Relaxed point defects in NaAlO2 (Pna21)

Each is one defect in a periodic cell, named by the atoms that it adds and removes. Nearby atoms may have rearranged, and its site needn't be the most stable one. Unless it was free, the lattice is the bulk crystal's, which may come from another functional.

F in place of one O atom (Al16FNa16O31, charge -1), loosely relaxed in r2SCAN:
64
Lattice="-5.3846 -7.0093 5.2006 5.3846 -7.0093 5.2006 -5.3846 7.0093 5.2006" pbc="T T T"
O -2.048 2.33 2.374
Na -0.35 -0.85 2.613
O -0.194 -4.095 4.425
O -2.907 0.507 4.43
O -0.693 -1.264 4.891
O -3.397 -2.339 4.993
Na -2.317 2.624 5.142
Na 0.412 -6.156 5.245
Na -2.373 -4.397 5.199
Na 3.126 -4.357 5.207
Na -5.048 0.812 5.179
Na -5.069 -6.06 5.257
Al 0.314 -2.652 5.288
Al -2.386 -0.925 5.3
Al -5.054 4.392 5.297
Al -5.105 -2.818 5.372
O -2.553 -7.569 7.018
O 2.926 -7.515 7.027
O 0.159 -2.967 7.02
O -2.439 -0.539 7.015
O -5.232 4.064 7.022
O -2.06 2.292 7.435
O 0.67 -5.82 7.546
O -2.006 -4.755 7.515
O -4.703 1.243 7.49
O -7.414 2.256 7.534
O -4.724 -5.794 7.592
Na 2.245 -9.649 7.729
Na -3.05 -9.673 7.768
Na -0.373 -7.938 7.78
Al -5.664 -4.241 7.776
Na -0.297 -0.818 7.787
Na -5.875 -0.635 7.819
Al -3.03 -6.138 7.911
Al 2.381 -6.112 7.919
Al -0.323 -4.412 7.903
Na -2.769 -2.608 7.862
Al -3.01 0.878 7.869
Al -5.724 2.623 7.895
F -4.813 -2.346 8.249
O -0.158 -11.075 9.404
O -2.809 -6.496 9.623
O -5.617 -4.134 9.594
O -0.194 -4.052 9.624
O -8.36 0.53 9.591
O -2.852 0.547 9.601
O -3.382 -9.327 10.096
O -8.74 -2.306 10.13
O -0.622 -1.181 10.109
O -6.07 -1.119 10.148
O -0.654 -8.312 10.209
Na -5.046 -6.179 10.266
Al -5.036 -2.595 10.273
O -3.251 -2.325 10.257
Na -2.362 -4.401 10.447
Al -2.355 -7.946 10.506
Al -7.77 -0.869 10.494
Al -2.32 -0.87 10.513
O -5.251 -2.932 12.044
O -2.589 -7.585 12.217
O -4.732 -5.787 12.551
Al -5.732 -4.369 12.902
Na -3.062 -9.664 13.029
Al -3.09 -6.129 13.066
